Relaxed structures: Cu2ZnGeS4

In Cu2ZnGeS4, one Cu atom in 8 (site 1 of 2) was replaced by Be, B or Sc. All runs used one cell of 32 atoms, in which the atoms and the lattice relaxed.

Cu2ZnGeS4 (I-4), relaxed in r2SCAN+rVV10:
{"group": "I-4", "cell": {"a": 5.287, "c": 10.481}, "sites": [["Cu", "2a", 0, 0, 0], ["Cu", "2d", 0, 0.5, 0.75], ["Ge", "2c", 0, 0.5, 0.25], ["S", "8g", 0.2426, 0.7504, 0.1269], ["Zn", "2b", 0, 0, 0.5]]}

Cu2ZnGeS4 (I-4), relaxed in LC-ωPBE:
{"group": "I-4", "cell": {"a": 5.276, "c": 10.429}, "sites": [["Cu", "2a", 0, 0, 0], ["Cu", "2d", 0, 0.5, 0.75], ["Ge", "2c", 0, 0.5, 0.25], ["S", "8g", 0.2399, 0.7429, 0.1282], ["Zn", "2b", 0, 0, 0.5]]}

Be substituting for Cu (site 1 of 2) in Cu2ZnGeS4 (I-4), 1 in 8, relaxed in r2SCAN:
{"group": "I-4", "cell": {"a": 7.518, "c": 20.981}, "sites": [["Be", "2a", 0, 0, 0], ["Cu", "2b", 0, 0, 0.5], ["Cu", "2c", 0, 0.5, 0.25], ["Cu", "2d", 0, 0.5, 0.75], ["Cu", "8g", 0.2468, 0.2484, 0.8763], ["Ge", "8g", 0.2437, 0.2516, 0.125], ["S", "8g", 0.0003, 0.2352, 0.9413], ["S", "8g", 0.0005, 0.2456, 0.4367], ["S", "8g", 0.0019, 0.258, 0.6843], ["S", "8g", 0.0029, 0.7486, 0.188], ["Zn", "4e", 0, 0, 0.2534], ["Zn", "4f", 0, 0.5, 0.0023]]}

Be substituting for Cu (site 1 of 2) in Cu2ZnGeS4 (I-4), 1 in 8, relaxed in PBEsol:
{"group": "I-4", "cell": {"a": 7.466, "c": 20.88}, "sites": [["Be", "2a", 0, 0, 0], ["Cu", "2b", 0, 0, 0.5], ["Cu", "2c", 0, 0.5, 0.25], ["Cu", "2d", 0, 0.5, 0.75], ["Cu", "8g", 0.2461, 0.2477, 0.8764], ["Ge", "8g", 0.2439, 0.2519, 0.1251], ["S", "8g", 0.0014, 0.7409, 0.6847], ["S", "8g", 0.0023, 0.2351, 0.9415], ["S", "8g", 0.0035, 0.2444, 0.437], ["S", "8g", 0.0056, 0.7477, 0.1885], ["Zn", "4e", 0, 0, 0.2535], ["Zn", "4f", 0, 0.5, 0.0023]]}

Be substituting for Cu (site 1 of 2) in Cu2ZnGeS4 (I-4), 1 in 8, relaxed in r2SCAN+rVV10:
{"group": "I-4", "cell": {"a": 7.489, "c": 20.896}, "sites": [["Be", "2a", 0, 0, 0], ["Cu", "2b", 0, 0, 0.5], ["Cu", "2c", 0, 0.5, 0.25], ["Cu", "2d", 0, 0.5, 0.75], ["Cu", "8g", 0.2465, 0.2485, 0.8763], ["Ge", "8g", 0.2434, 0.2516, 0.1251], ["S", "8g", 0.0004, 0.2352, 0.9414], ["S", "8g", 0.0009, 0.2455, 0.4367], ["S", "8g", 0.0016, 0.2583, 0.6843], ["S", "8g", 0.0035, 0.7486, 0.1881], ["Zn", "4e", 0, 0, 0.2536], ["Zn", "4f", 0, 0.5, 0.0021]]}

B substituting for Cu (site 1 of 2) in Cu2ZnGeS4 (I-4), 1 in 8, relaxed in r2SCAN:
32
Lattice="5.1349 -5.379 0.1009 5.1406 5.3853 -0.1425 5.0966 -0.2394 10.5583" pbc="T T T"
Cu 5.138 -0.056 0.044
Zn 7.503 2.702 0.139
S 9.28 -0.855 0.933
S 6.357 -4.08 1.177
S 3.871 -1.376 1.387
S 6.298 1.297 1.4
Cu 7.781 -0.007 2.534
Cu 2.32 -0.19 2.648
Ge 4.568 2.484 2.58
Ge 5.096 -2.78 2.66
S 6.601 -1.579 3.83
S 6.218 3.771 3.815
S 9.037 1.323 3.916
S 3.727 0.911 4.106
Cu 7.604 2.595 5.144
Zn 5.193 -0.34 5.255
Zn 10.315 -0.139 5.286
Cu 7.7 -2.918 5.367
S 6.428 1.184 6.524
S 8.982 3.77 6.562
S 8.881 -1.465 6.669
S 11.62 1.213 6.728
Cu 10.222 -2.849 7.906
Ge 12.887 -0.223 7.91
Ge 7.665 -0.051 7.916
Cu 10.272 2.555 8.008
S 11.535 -1.486 9.178
S 9.027 1.101 9.265
S 9.094 -4.197 9.368
S 6.268 -1.234 9.387
B 10.207 -5.354 10.531
Zn 12.971 -2.685 10.538

B substituting for Cu (site 1 of 2) in Cu2ZnGeS4 (I-4), 1 in 8, relaxed in PBEsol:
32
Lattice="5.0874 -5.3316 0.0945 5.1028 5.347 -0.1383 5.0516 -0.2241 10.4924" pbc="T T T"
Cu 5.101 -0.053 0.048
Zn 7.44 2.689 0.136
S 9.213 -0.848 0.944
S 6.323 -4.057 1.17
S 3.824 -1.333 1.372
S 6.249 1.285 1.403
Cu 7.732 -0.007 2.514
Ge 5.05 -2.748 2.643
Cu 2.278 -0.168 2.605
Ge 4.504 2.477 2.556
S 6.578 -1.548 3.805
S 6.172 3.755 3.776
S 8.942 1.314 3.904
S 3.668 0.893 4.077
Cu 7.533 2.59 5.108
Zn 5.154 -0.338 5.214
Cu 7.636 -2.881 5.328
Zn 10.236 -0.118 5.257
S 6.357 1.206 6.463
S 8.915 3.729 6.504
S 8.822 -1.46 6.613
S 11.512 1.25 6.676
Cu 10.136 -2.818 7.859
Ge 12.783 -0.201 7.859
Ge 7.6 -0.036 7.86
Cu 10.178 2.557 7.965
S 11.421 -1.47 9.131
S 8.972 1.11 9.218
S 9.026 -4.13 9.325
S 6.199 -1.223 9.335
B 10.13 -5.287 10.462
Zn 12.856 -2.652 10.485

B substituting for Cu (site 1 of 2) in Cu2ZnGeS4 (I-4), 1 in 8, relaxed in r2SCAN+rVV10:
32
Lattice="5.1025 -5.3584 0.0983 5.1131 5.3692 -0.1445 5.0618 -0.2368 10.5083" pbc="T T T"
Cu 5.11 -0.069 0.043
Zn 7.452 2.697 0.121
S 9.241 -0.843 0.935
S 6.331 -4.058 1.175
S 3.838 -1.367 1.38
S 6.26 1.294 1.392
Cu 7.742 -0.005 2.518
Ge 4.518 2.458 2.549
Ge 5.064 -2.764 2.646
Cu 2.284 -0.183 2.629
S 6.574 -1.568 3.805
S 6.16 3.751 3.778
S 8.982 1.329 3.898
S 3.699 0.899 4.085
Cu 7.545 2.597 5.112
Zn 5.169 -0.347 5.228
Cu 7.649 -2.909 5.342
Zn 10.251 -0.133 5.255
S 6.383 1.187 6.487
S 8.931 3.753 6.522
S 8.826 -1.455 6.633
S 11.545 1.214 6.69
Cu 10.156 -2.833 7.866
Ge 12.811 -0.22 7.87
Ge 7.621 -0.039 7.877
Cu 10.215 2.554 7.974
S 11.471 -1.487 9.138
S 8.98 1.102 9.226
S 9.035 -4.169 9.327
S 6.233 -1.221 9.339
B 10.149 -5.319 10.482
Zn 12.898 -2.673 10.514

B substituting for Cu (site 1 of 2) in Cu2ZnGeS4 (I-4), 1 in 8, relaxed in LC-ωPBE:
32
Lattice="5.0944 -5.365 0.1159 5.0859 5.3578 -0.1567 5.0501 -0.2762 10.4559" pbc="T T T"
Cu 5.093 -0.082 0.034
Zn 7.402 2.684 0.142
S 9.242 -0.85 0.91
S 6.278 -4.023 1.16
S 3.851 -1.431 1.385
S 6.219 1.296 1.39
Cu 7.715 -0.031 2.474
Ge 4.492 2.417 2.541
Ge 5.058 -2.797 2.626
Cu 2.318 -0.281 2.707
S 6.516 -1.609 3.77
S 6.084 3.687 3.774
S 8.988 1.313 3.85
S 3.726 0.894 4.072
Cu 7.53 2.572 5.088
Zn 5.167 -0.368 5.201
Zn 10.201 -0.167 5.221
Cu 7.607 -2.944 5.323
S 6.381 1.12 6.488
S 8.902 3.763 6.503
S 8.774 -1.448 6.631
S 11.514 1.13 6.674
Cu 10.119 -2.859 7.828
Ge 12.771 -0.259 7.83
Ge 7.596 -0.067 7.854
Cu 10.182 2.514 7.933
S 11.479 -1.516 9.078
S 8.921 1.062 9.173
S 8.976 -4.24 9.272
S 6.242 -1.204 9.288
B 10.131 -5.339 10.418
Zn 12.889 -2.686 10.459

B substituting for Cu (site 1 of 2) in Cu2ZnGeS4 (I-4), 1 in 8, relaxed in HSE06:
32
Lattice="5.2198 -5.4462 0.1526 5.1835 5.4136 -0.1441 5.2127 -0.3113 10.6696" pbc="T T T"
Cu 5.174 -0.038 0.062
Zn 7.571 2.716 0.182
S 9.42 -0.894 0.942
S 6.367 -4.046 1.094
S 3.943 -1.44 1.446
S 6.369 1.298 1.438
Cu 7.884 -0.048 2.537
Ge 4.637 2.468 2.603
Ge 5.193 -2.864 2.66
Cu 2.659 -0.609 3.137
S 6.68 -1.669 3.845
S 9.205 1.275 3.933
S 6.218 3.664 3.972
S 3.886 0.931 4.207
Cu 7.762 2.543 5.215
Zn 5.338 -0.382 5.33
Cu 7.803 -2.987 5.439
Zn 10.437 -0.186 5.389
S 6.575 1.114 6.646
S 9.114 3.784 6.647
S 8.985 -1.51 6.796
S 11.792 1.134 6.83
Cu 10.38 -2.929 8.005
Ge 13.068 -0.286 8.002
Ge 7.785 -0.108 8.041
Cu 10.407 2.518 8.096
S 11.723 -1.53 9.266
S 9.141 1.049 9.368
S 9.219 -4.332 9.472
S 6.383 -1.254 9.489
B 10.368 -5.448 10.64
Zn 13.169 -2.729 10.614

Sc substituting for Cu (site 1 of 2) in Cu2ZnGeS4 (I-4), 1 in 8, spin-polarized, relaxed in r2SCAN:
{"group": "I-4", "cell": {"a": 7.599, "c": 21.392}, "sites": [["Cu", "2b", 0, 0, 0.5], ["Cu", "2c", 0, 0.5, 0.25], ["Cu", "2d", 0, 0.5, 0.75], ["Cu", "8g", 0.246, 0.2521, 0.3732], ["Ge", "8g", 0.2415, 0.7573, 0.3711], ["S", "8g", 0.0002, 0.2625, 0.9335], ["S", "8g", 0.0014, 0.2558, 0.1869], ["S", "8g", 0.0017, 0.2436, 0.4365], ["S", "8g", 0.007, 0.7493, 0.6895], ["Sc", "2a", 0, 0, 0], ["Zn", "4e", 0, 0, 0.2474], ["Zn", "4f", 0, 0.5, 0.0051]]}

Sc substituting for Cu (site 1 of 2) in Cu2ZnGeS4 (I-4), 1 in 8, spin-polarized, relaxed in PBEsol:
{"group": "I-4", "cell": {"a": 7.548, "c": 21.252}, "sites": [["Cu", "2b", 0, 0, 0.5], ["Cu", "2c", 0, 0.5, 0.25], ["Cu", "2d", 0, 0.5, 0.75], ["Cu", "8g", 0.2469, 0.2529, 0.3738], ["Ge", "8g", 0.2405, 0.7569, 0.3707], ["S", "8g", 0.0015, 0.2627, 0.9335], ["S", "8g", 0.0027, 0.7435, 0.1875], ["S", "8g", 0.0047, 0.2424, 0.437], ["S", "8g", 0.0113, 0.7477, 0.6897], ["Sc", "2a", 0, 0, 0], ["Zn", "4e", 0, 0, 0.2478], ["Zn", "4f", 0, 0.5, 0.0054]]}

Sc substituting for Cu (site 1 of 2) in Cu2ZnGeS4 (I-4), 1 in 8, spin-polarized, relaxed in r2SCAN+rVV10:
{"group": "I-4", "cell": {"a": 7.564, "c": 21.303}, "sites": [["Cu", "2b", 0, 0, 0.5], ["Cu", "2c", 0, 0.5, 0.25], ["Cu", "2d", 0, 0.5, 0.75], ["Cu", "8g", 0.2464, 0.2526, 0.3734], ["Ge", "8g", 0.2414, 0.758, 0.371], ["S", "8g", 0.0002, 0.737, 0.9333], ["S", "8g", 0.0014, 0.256, 0.1868], ["S", "8g", 0.0017, 0.2433, 0.4365], ["S", "8g", 0.008, 0.7493, 0.6897], ["Sc", "2a", 0, 0, 0], ["Zn", "4e", 0, 0, 0.2472], ["Zn", "4f", 0, 0.5, 0.0053]]}

Sc substituting for Cu (site 1 of 2) in Cu2ZnGeS4 (I-4), 1 in 8, spin-polarized, relaxed in HSE06 (doubtful):
{"group": "I-4", "cell": {"a": 7.646, "c": 21.466}, "sites": [["Cu", "2b", 0, 0, 0.5], ["Cu", "2c", 0, 0.5, 0.25], ["Cu", "2d", 0, 0.5, 0.75], ["Cu", "8g", 0.2459, 0.2524, 0.3733], ["Ge", "8g", 0.242, 0.7571, 0.3715], ["S", "8g", 0.0014, 0.7509, 0.6887], ["S", "8g", 0.0033, 0.7547, 0.4358], ["S", "8g", 0.0054, 0.7378, 0.9329], ["S", "8g", 0.0068, 0.2543, 0.1861], ["Sc", "2a", 0, 0, 0], ["Zn", "4e", 0, 0, 0.2474], ["Zn", "4f", 0, 0.5, 0.0047]]}
